Relaxed structures: amorphous Al0.7Ho0.3O1.5 on GaN

The learned potential PET-MAD made the insulator by melting and quenching. DFT then relaxed each cell, the stacks only partly.

A cell of the glass alone (Al32Ho14O69), relaxed in r2SCAN:
115
Lattice="11.3664 -0.0039 0.0526 -0.0039 11.7861 -0.0462 0.0526 -0.0462 11.1128" pbc="T T T"
Al 1.848 4.615 0.025
Ho 5.688 5.158 0.029
O 4.407 7.135 0.117
Al 5.683 2.109 0.165
O 2.187 2.842 0.242
Al 11.027 2.906 0.256
O 9.193 3.03 0.315
O 4.658 10.01 0.549
O 7.415 10.286 0.517
Al 5.964 11.423 0.491
O 7.1 1.117 0.594
O 0.183 1.27 1.104
Ho 9.435 5.243 1.132
O 5.12 3.305 1.236
O 2.301 5.452 1.517
Al 1.851 1.726 1.604
Al 3.65 6.621 1.623
O 2.606 0.161 2.003
O 10.889 3.638 1.981
Al 4.01 10.809 2.018
O 5.034 5.631 2.112
Al 7.944 9.807 2.117
O 5.446 0.011 2.26
Ho 9.309 1.502 2.267
O 7.916 6.253 2.374
O 9.381 8.779 2.489
O 0.513 10.134 2.682
O 8.936 11.189 2.678
O 10.533 6.24 2.986
O 3.773 7.651 2.971
O 1.96 2.692 3.078
O 6.687 9.15 3.06
Ho 0.782 4.903 3.189
Al 9.115 7.202 3.249
Ho 4.227 3.938 3.339
Al 10.276 10.139 3.257
Al 1.788 11.025 3.308
O 7.579 1.877 3.477
Ho 6.137 6.966 3.47
Al 6.064 0.964 3.619
O 3.323 10.145 3.558
O 10.702 1.267 4.057
Al 0.93 2.072 4.408
O 5.135 2.27 4.391
Al 3.647 8.594 4.383
O 2.638 5.2 4.491
O 1.57 0.253 4.72
O 8.23 7.602 4.709
O 5.664 5.105 4.756
O 6.085 11.593 4.887
O 0.127 3.712 4.983
O 10.146 10.399 4.997
O 5.226 8.463 5.161
Ho 7.034 9.696 5.198
Ho 7.127 3.011 5.402
Al 9.949 0.571 5.546
O 8.696 4.702 5.647
O 2.776 7.928 5.792
O 9.104 2.119 5.939
Al 2.516 6.186 5.923
O 1.848 2.284 5.987
Al 9.99 3.62 5.955
Al 1.539 0.585 6.435
Al 5.466 5.353 6.478
Ho 8.381 6.604 6.617
O 8.765 11.45 6.578
Ho 4.889 0.236 6.734
Al 9.789 9.952 6.7
Al 1.203 3.727 6.805
O 1.197 5.551 6.906
O 11.198 0.829 6.978
O 6.171 3.957 7.147
O 3.831 5.712 7.131
O 6.327 6.743 7.073
O 8.361 8.92 7.071
O 6.647 1.479 7.253
O 5.952 10.109 7.254
Ho 4.734 8.216 7.38
O 2.665 11.547 7.397
O 10.873 3.55 7.543
O 11.17 9.851 7.645
Al 7.982 0.582 7.858
O 4.393 1.753 8.184
Al 10.617 1.958 8.283
O 2.18 3.41 8.282
Al 5.75 2.847 8.428
O 9.475 6.366 8.457
Al 7.284 9.457 8.457
Al 3.302 4.726 8.603
Ho 1.613 9.848 8.695
O 8.954 1.718 8.759
Ho 0.24 5.944 8.961
O 3.536 8.877 9.077
O 7.795 11.074 9.066
O 6.113 8.474 9.34
O 4.744 4.17 9.39
Ho 2.793 1.448 9.525
O 0.636 7.997 9.459
O 0.067 1.815 9.771
O 2.38 5.579 9.798
O 8.785 8.754 9.762
O 6.747 2.702 9.92
Al 8.645 6.923 9.91
O 1.524 11.489 10.073
Al 10.591 8.506 10.351
Al 4.682 8.638 10.411
Al 8.313 1.828 10.473
Al 8.82 10.581 10.502
O 0.161 4.505 10.705
O 7.719 5.719 10.708
Al 11.294 0.136 10.83
O 4.745 0.705 10.794
O 10.605 10.173 10.829
O 9.45 0.437 10.981
O 10.084 6.945 11.014

A cell of the glass alone (Al32Ho14O69), relaxed in r2SCAN:
115
Lattice="12.0096 0.5218 -0.2743 0.5218 11.261 -0.2647 -0.2743 -0.2647 10.966" pbc="T T T"
O 8.748 1.271 -0.187
O 7.764 7.027 -0.233
Ho 1.65 7.667 -0.167
O 11.922 11.734 -0.194
O 1.527 3.99 -0.016
Al 7.565 2.459 0.225
Ho 6.93 8.957 0.437
O 1.987 1.193 0.614
O 2.262 9.552 0.597
Ho 10.801 10.078 0.727
Al 10.137 3.828 0.841
O 8.393 3.903 0.774
O 11.833 8.038 0.868
O 10.489 5.59 0.963
O 3.02 6.295 1.039
O 4.904 8.282 1.045
Al 3.983 9.856 0.975
O 5.613 10.826 0.992
O 8.774 9.765 1.336
Al 2.269 4.729 1.414
O 6.532 1.87 1.554
Ho 8.06 5.893 1.581
Al 4.611 6.675 1.688
O 5.959 5.49 1.808
O 3.432 3.618 1.923
Al 11.529 6.671 1.946
Ho 0.417 0.899 2.042
O 10.932 3.015 2.15
O 11.649 11.179 2.345
Al 5.919 0.494 2.497
O 0.999 5.247 2.565
Ho 5.245 3.488 2.712
O 7.498 7.937 2.722
O 3.498 10.283 2.828
Al 8.399 9.546 3.027
O 4.756 1.379 3.439
O 9.121 4.795 3.402
O 7.14 10.701 3.444
O 4.712 6.951 3.513
O 1.744 1.506 3.703
Al 10.439 3.599 3.739
O 11.222 6.738 3.739
Al 3.261 0.658 3.814
Al 6.334 7.473 3.98
O 9.753 9.75 4.063
O 12.059 4.165 4.42
Al 0.811 5.279 4.415
Ho 11.44 11.394 4.438
Al 2.907 9.718 4.489
O 9.86 2.295 4.713
O 4.843 3.749 4.816
O 2.526 5.365 4.833
Al 8.275 5.021 4.904
O 7.247 6.394 5.049
Al 3.745 6.644 4.978
O 1.242 9.722 4.99
Al 1.184 2.33 5.133
O 3.914 11.128 5.168
O 6.319 8.638 5.278
O 3.174 8.222 5.354
O 7.565 3.579 5.476
Al 10.575 6.744 5.465
Ho 6.188 10.784 5.702
O 9.344 7.918 5.828
Al 9.576 9.786 5.843
Al 5.967 2.998 5.926
Al 8.518 1.927 5.953
O 0.424 1.104 6.103
O 6.711 1.401 6.068
O 2.533 2.794 6.103
Al 3.603 4.249 6.147
O 9.58 5.318 6.065
O 9.231 0.319 6.155
O 0.279 6.108 6.284
Al 7.612 7.836 6.253
O 4.561 5.939 6.356
O 11.221 9.566 6.582
Ho 1.402 8.52 6.837
O 8.006 9.761 6.825
O 4.932 3.294 7.317
O 9.178 2.793 7.422
Ho 2.729 1.08 7.532
Ho 11.308 2.274 7.489
Al 8.943 4.492 7.592
O 2.619 5.038 7.591
Al 0.895 5.194 7.73
O 2.443 10.254 7.701
O 5.057 10.791 7.701
O 11.814 4.372 7.765
Al 3.983 6.144 8.043
O 7.524 7.584 8.026
O 7.253 4.699 8.227
O 3.466 7.82 8.25
Al 11.064 9.975 8.293
Al 3.939 9.514 8.352
Al 8.081 9.279 8.546
O 10.654 0.489 8.619
Al 5.719 3.875 8.818
O 9.428 5.617 8.88
O 1.055 1.467 9.018
Al 7.742 6.192 9.108
O 0.634 6.074 9.23
O 0.566 8.8 9.165
O 9.694 9.426 9.22
O 4.936 5.375 9.262
O 3.481 1.813 9.526
O 6.879 9.856 9.632
Ho 11.341 5.093 9.771
Ho 1.575 10.672 9.813
O 6.161 2.51 9.882
O 3.867 10.059 10.024
Ho 5 0.404 10.123
Al 10.025 1.218 10.099
O 10.507 2.943 10.281
Al 1.984 2.196 10.392

A cell of the glass alone (Al32Ho14O69), relaxed in r2SCAN:
115
Lattice="11.3024 0.0363 0.2319 0.0363 11.2794 0.081 0.2319 0.081 11.0771" pbc="T T T"
Al 3.016 1.693 0.223
Ho 5.154 7.379 0.488
O 7.21 0.556 0.626
O 8.853 8.327 0.561
O 3.922 0.341 0.759
O 3.423 8.821 0.857
Al 8.081 1.992 0.999
Al 10.487 3.668 0.984
O 3.204 3.228 1.092
O 6.77 5.449 1.089
O 9.812 5.34 1.237
O 0.902 9.184 1.236
Al 10.503 8.53 1.259
O 9.824 2.122 1.61
Ho 7.395 9.826 1.558
Ho 0.354 0.22 1.685
O 0.594 4.114 1.696
O 4.104 5.608 1.658
Ho 5.485 3.892 1.856
Al 3.8 10.21 1.904
O 6.483 7.927 2.051
O 1.593 6.704 2.248
O 9.901 10.136 2.171
O 7.393 2.938 2.28
Ho 8.146 6.644 2.291
Al 1.969 3.352 2.407
Al 11.288 5.884 2.385
O 5.36 10.416 2.614
O 10.301 7.474 2.655
O 1.8 1.656 2.775
Al 1.737 8.499 2.87
O 2.313 10.467 3.024
Al 3.177 6.206 3.071
O 3.318 7.986 3.518
O 2.501 4.42 3.65
O 7.713 10.069 3.788
Ho 8.667 2.319 3.896
Al 9.455 10.261 3.905
O 5.021 3.259 4.018
O 10.671 5.463 4.016
O 10.262 0.531 4.071
Al 2.519 0.634 4.078
Al 6.07 10.848 4.119
O 0.66 8.293 4.24
O 6.849 1.093 4.421
O 8.417 7.046 4.414
O 4.279 5.901 4.542
Al 10.2 7.357 4.493
Al 3.833 4.265 4.812
O 4.045 0.536 4.934
Al 6.051 2.448 5.193
O 1.432 1.371 5.339
O 10.294 2.892 5.287
O 7.497 3.542 5.286
O 9.739 9.187 5.258
O 5.502 9.72 5.386
Al 10.948 1.256 5.556
Al 10.737 4.713 5.589
Ho 4.103 7.779 5.605
Ho 7.495 8.562 5.677
Al 0.853 7.884 5.925
O 10.841 6.746 6.13
O 3.49 3.39 6.299
O 0.801 4.158 6.337
Al 1.869 2.786 6.386
Al 4.39 10.713 6.412
O 2.277 7.176 6.564
O 6.008 7.396 6.664
O 3.016 9.74 6.759
O 7.974 10.49 6.828
O 10.495 0.25 6.905
O 6.026 2.008 6.892
Al 7.963 3.952 6.92
O 9.435 4.984 6.918
O 0.3 9.073 7.087
Al 9.736 9.737 7.095
Al 6.809 0.426 7.371
O 8.913 8.018 7.484
Al 9.932 6.553 7.723
O 8.808 2.814 7.922
O 4.278 5.668 7.862
O 5.294 10.936 7.908
O 1.387 2.267 7.98
O 6.737 4.722 7.951
Al 5.867 6.316 7.972
Al 1.784 9.493 7.997
Ho 4.533 3.549 8.39
Ho 10.888 3.59 8.41
Ho 2.324 6.253 8.594
O 11.383 6.011 8.697
Al 10.819 11.339 8.742
O 1.253 10.998 8.814
O 7.301 0.795 9.013
O 9.722 10.015 8.968
Al 1.92 1.24 9.261
Al 8.615 1.846 9.333
O 2.182 8.449 9.322
O 10.316 1.468 9.541
O 3.679 1.581 9.544
O 2.795 4.254 9.577
O 9.135 6.349 9.575
O 6.396 6.926 9.554
Ho 8.224 8.478 9.604
Ho 7.422 4.982 10.166
Ho 5.655 11.296 10.189
O 11.016 4.196 10.422
Al 10.699 6.001 10.447
O 5.303 4.18 10.541
O 8.278 3.008 10.61
O 3.201 6.582 10.682
O 6.482 9.422 10.712
O 1.546 1.328 11.027
Al 3.643 4.872 11.027
O 0.353 7.257 11.033
Al 2.167 8.059 11.087

A cell of the glass alone (Al32Ho14O69), relaxed in r2SCAN:
115
Lattice="11.4661 -0.0285 -0.05 -0.0285 11.2423 0.0726 -0.05 0.0726 11.4537" pbc="T T T"
O 8.449 0.683 0.082
O 3.113 0.474 0.256
O 5.888 0.699 0.293
Ho 9.734 2.6 0.349
Al 9.444 7.366 0.339
Al 4.633 10.735 0.258
O 1.344 8.677 0.401
O 4.278 3.096 0.737
Ho 1.026 10.966 0.744
Al 8.926 10.377 0.805
Al 2.201 7.171 0.984
O 7.345 2.85 1.096
Al 5.838 3.931 1.13
O 5.14 9.348 1.294
Al 5.183 7.372 1.392
Al 7.189 1.024 1.46
O 10.5 10.399 1.567
O 5.083 5.59 1.679
O 1.525 5.839 1.941
O 10.144 4.188 2.015
O 9.373 7.402 2.025
O 3.467 7.564 2.125
O 7.68 10.407 2.093
Ho 3.207 4.133 2.328
O 9.482 1.565 2.396
Al 6.319 9.439 2.612
Al 0.173 4.821 2.685
Al 10.607 0.337 2.781
O 0.91 0.639 2.772
O 6.538 7.649 2.75
O 5.478 3.634 2.94
O 6.267 1.167 3.015
O 1.216 3.417 2.956
Al 8.241 6.947 3.218
Ho 8.716 3.331 3.494
O 7.722 5.308 3.464
Al 1.665 1.912 3.745
O 3.38 2.261 3.748
Ho 5.658 5.535 3.94
Al 5.146 2.253 3.975
Ho 2.21 7.052 3.954
O 0.183 5.886 4.112
O 5.824 9.977 4.176
O 3.37 5.259 4.283
Al 6.758 0.247 4.484
O 0.467 8.501 4.491
O 10.462 11.004 4.541
O 8.073 1.454 4.796
Al 10.745 7.16 4.765
O 9 7.378 4.788
O 10.048 3.351 5.147
Al 0.426 10.089 5.195
O 5.332 0.939 5.323
O 3.554 7.974 5.446
O 1.963 10.937 5.369
Al 9.168 0.343 5.515
O 1.27 2.167 5.519
O 5.362 3.47 5.49
Ho 4.075 10.088 5.609
O 7.813 10.513 6.018
Al 11.149 2.489 6.101
Ho 3.026 3.955 6.061
O 5.865 6.294 6.079
O 11.028 6.823 6.518
O 7.783 4.773 6.61
Al 4.656 7.405 6.72
Al 2.252 0.824 6.771
O 10.071 1.132 6.82
Al 5.336 1.934 6.839
O 11.26 9.837 6.801
O 3.537 2.039 6.921
Al 6.024 4.535 6.886
Ho 8.18 6.788 7.045
O 5.573 8.975 7.007
Al 11.362 5.267 7.409
Al 6.766 10.238 7.38
O 11.129 3.474 7.544
Ho 8.795 3.263 7.643
O 4.383 4.652 7.576
O 1.647 5.123 7.551
Al 11.082 8.254 7.621
O 3.278 10.796 7.573
O 5.839 0.393 7.768
O 6.489 2.924 7.808
Al 11.004 11.207 7.929
O 0.98 0.997 8.013
O 9.451 8.232 8.23
O 4.053 7.225 8.346
O 9.837 5.477 8.367
Al 4.367 0.12 8.768
O 6.896 6.584 8.812
O 0.884 8.111 8.766
O 7.323 9.685 8.916
Ho 3.111 5.385 9.14
O 10.168 10.673 9.292
Ho 5.534 8.347 9.401
Al 8.97 9.441 9.41
O 4.493 1.642 9.612
Ho 0.599 2.696 9.585
O 8.663 2.904 9.708
O 2.485 3.365 10.143
Al 10.012 5.506 10.124
O 4.489 10.131 10.08
Ho 6.652 2.284 10.191
Al 0.905 7.76 10.406
Al 6.86 5.947 10.45
O 10.94 4.146 10.584
O 6.12 4.412 10.79
O 2.274 6.65 10.793
O 10.822 6.98 10.812
Al 3.52 2.174 10.964
O 8.541 6.039 11.014
O 0.053 1.464 11.231
O 5.883 7.247 11.229
O 8.871 9.027 11.153

A cell of the glass alone (Al32Ho14O69), relaxed in r2SCAN:
115
Lattice="11.2047 0.0311 0.0665 0.0311 10.9671 -0.08 0.0665 -0.08 11.472" pbc="T T T"
O 5.415 6.593 0.118
O 6.327 0.886 0.238
O 3.011 0.331 0.264
Al 7.121 6.888 0.251
O 1.139 3.255 0.426
O 2.609 8.465 0.37
Al 10.522 3.044 0.566
Al 1.938 4.817 0.597
O 8.539 2.826 0.762
O 7.964 5.396 0.755
O 3.632 4.418 0.949
Al 9.748 5.777 0.906
O 10.14 7.425 1.195
O 5.175 9.72 1.184
Al 3.379 9.709 1.408
O 10.641 1.43 1.461
O 7.507 8.094 1.465
Ho 1.667 1.394 1.555
Al 9.074 9.023 1.586
Al 7.456 3.853 1.71
O 10.386 4.415 1.83
Ho 0.919 8.14 1.761
O 1.426 5.927 1.852
O 8.196 10.729 1.868
O 6.022 2.996 2.151
O 1.918 10.302 2.363
Ho 6.213 0.794 2.675
O 4.029 1.248 2.753
O 10.307 9.443 2.896
Ho 4.113 3.487 2.985
O 3.737 8.608 2.966
Ho 5.926 8.276 3.098
O 8.144 4.365 3.206
Ho 9.615 0.707 3.277
Al 9.953 4.475 3.5
O 1.935 2.473 3.562
Al 1.612 5.73 3.581
O 5.923 5.976 3.652
O 1.35 7.499 3.938
O 3.234 5.382 3.983
O 7.699 1.531 4.174
Al 7.663 5.805 4.247
O 9.523 6.056 4.202
Ho 2.758 0.476 4.286
O 0.442 4.607 4.304
O 5.827 10.205 4.314
O 9.952 2.871 4.39
Al 2.945 8.187 4.449
O 0.329 0.669 4.472
O 7.501 7.64 4.527
Al 0.512 2.541 4.676
Ho 0.073 9.395 4.909
O 4.897 3.833 5.024
Al 4.735 5.669 4.96
Al 8.32 2.769 5.249
O 2.294 9.586 5.337
O 4.135 7.391 5.474
O 7.776 4.458 5.66
O 4.367 1.173 5.843
Ho 10.521 5.835 6.036
Al 8.059 8.229 6.043
O 9.235 9.556 6
Al 5.516 10.745 5.962
O 0.804 2.651 6.407
Al 4.664 2.808 6.354
O 0.159 7.763 6.433
O 5.661 5.928 6.624
O 8.751 6.799 6.82
O 8.613 2.199 6.891
O 1.493 5.539 6.943
Al 5.157 7.634 6.966
O 4.513 9.662 6.974
O 6.714 8.551 7.107
Al 6.903 4.79 7.161
O 0.296 10.453 7.178
Al 1.683 3.861 7.303
O 3.336 3.338 7.439
O 6.504 0.159 7.502
Ho 2.387 9.835 7.577
Al 9.921 9.821 7.607
O 5.814 3.396 7.664
Al 0.95 7.002 7.772
Al 7.876 1.122 8.023
Ho 0.069 1.501 8.404
Al 5.797 9.583 8.41
O 7.991 5.106 8.524
Al 8.955 6.69 8.585
O 2.035 7.996 8.638
O 9.264 0.192 8.676
O 10.755 6.158 8.656
O 4.896 7.912 8.716
O 9.466 8.494 8.652
O 0.843 3.59 8.815
Al 4.411 3.616 8.798
O 2.075 0.626 8.967
O 7.443 1.879 9.588
Al 0.376 4.988 9.723
O 4.22 5.037 9.727
O 4.702 10.427 9.699
O 4.41 2.171 9.872
O 7.014 9.599 9.958
Al 3.401 0.674 10.093
Al 8.591 8.815 10.111
Ho 8.398 3.805 10.188
Ho 3.451 7.21 10.168
O 8.189 7.098 10.261
O 10.189 2.19 10.356
Al 6.017 2.086 10.614
O 1.706 5.703 10.596
O 10.259 4.785 10.903
O 6.289 3.76 11.038
Al 5.793 10.212 11.118
Ho 8.797 0.695 11.337
Al 4.957 4.869 11.325
O 9.5 9.566 11.363

A cell of the glass alone (Al32Ho14O69), relaxed in r2SCAN:
115
Lattice="11.0366 0.0725 -0.1702 0.0725 11.4169 -0.3445 -0.1702 -0.3445 11.4627" pbc="T T T"
O 6.604 8.954 0.082
O 8.45 1.715 0.343
O 8.826 6.344 0.338
O 2.14 6.962 0.253
O 9.657 9.059 0.389
Al 1.008 1.211 0.467
Al 9.28 0.268 0.565
Al 0.979 4.345 0.605
Al 7.223 5.667 0.648
O 7.302 3.933 0.696
Al 5.337 9.853 0.886
O 5.395 0.168 0.968
O 2.798 1.414 0.997
O 2.735 4.527 0.961
Al 8.02 9.234 1.024
O 3.627 9.481 1.106
O 0.657 2.795 1.261
O 8.221 10.943 1.416
O 10.791 0.492 1.45
Ho 10.201 7.411 1.718
Al 3.374 3.012 1.751
O 0.415 5.536 1.842
Ho 6.762 1.891 1.922
Al 2.169 6.343 1.992
O 5.006 3.669 2.144
O 6.532 6.205 2.226
O 3.973 6.684 2.248
O 1.764 8.093 2.533
O 8.196 8.256 2.506
Al 3.623 8.478 2.567
O 5.502 9.099 2.647
Al 5.088 5.328 2.761
Ho 9.604 11.17 3.118
Al 6.634 7.768 3.153
O 10.621 9.031 3.248
O 8.444 1.799 3.389
Ho 0.963 1.91 3.409
O 2.868 2.776 3.41
O 5.509 1.266 3.581
O 1.973 5.647 3.691
Al 0.223 5.234 3.782
Al 1.29 9.372 3.806
O 0.797 11.151 3.84
O 10.868 3.663 3.905
O 9.941 6.528 3.863
O 3.176 9.399 4.066
Ho 4.849 10.965 4.202
Al 9.558 8.267 4.433
O 5.047 5.135 4.488
O 8.657 9.761 4.599
Ho 4.67 2.847 4.827
O 6.337 7.502 4.84
Al 8.425 2.328 5.049
Al 2.443 5.566 5.363
O 9.206 0.72 5.633
Al 5.171 6.488 5.638
O 6.404 10.844 5.602
O 3.748 1.098 5.742
O 0.904 1.954 5.672
O 3.408 7.092 5.653
O 1.243 9.23 5.674
O 6.875 2.681 5.799
O 0.684 5.212 5.806
Al 8.109 10.875 5.763
Al 0.122 3.439 6.002
O 9.329 3.604 5.995
Al 2.971 8.82 6.018
O 9.818 7.933 6.143
O 3.284 4.321 6.239
Ho 0.421 0.099 6.372
Ho 9.569 5.851 6.415
O 4.131 10.099 6.446
Al 3.587 0.344 7.274
Al 6.016 10.474 7.305
O 5.303 6.047 7.367
O 7.897 10.696 7.52
Al 4.163 4.693 7.699
Ho 0.397 8.318 7.711
Ho 7.568 3.317 7.774
O 0.34 3.47 7.93
O 2.573 8.604 7.86
O 10.803 10.655 7.894
O 2.011 0.34 8.011
O 8.165 5.436 8.047
O 5.183 3.369 8.156
O 5.059 0.515 8.256
O 9.374 1.634 8.293
O 0.02 6.124 8.256
O 5.685 9.034 8.267
Al 9.136 -0.019 8.776
Al 1.142 4.819 8.761
Al 4.019 8.997 8.844
O 2.883 5.01 8.917
Al 10.493 2.746 9.133
Al 5.269 1.985 9.244
Ho 6.421 7.165 9.194
Al 1.011 -0.016 9.409
O 8.498 7.787 9.391
O 6.961 2.139 9.542
Ho 9.512 5.815 9.771
O 9.11 3.622 9.905
O 0.151 8.289 9.872
O 3.994 7.613 9.955
O 3.678 10.296 9.982
O 9.209 10.641 10.039
Al 9.602 8.902 10.128
O 0.422 1.486 10.187
O 0.462 4.393 10.372
O 4.281 1.836 10.618
O 1.235 10.73 10.667
O 5.935 5.711 10.78
Al 7.917 2.74 10.868
Ho 3.711 5.657 10.884
Ho 2.109 8.675 10.935
Al 3.888 0.317 11.367
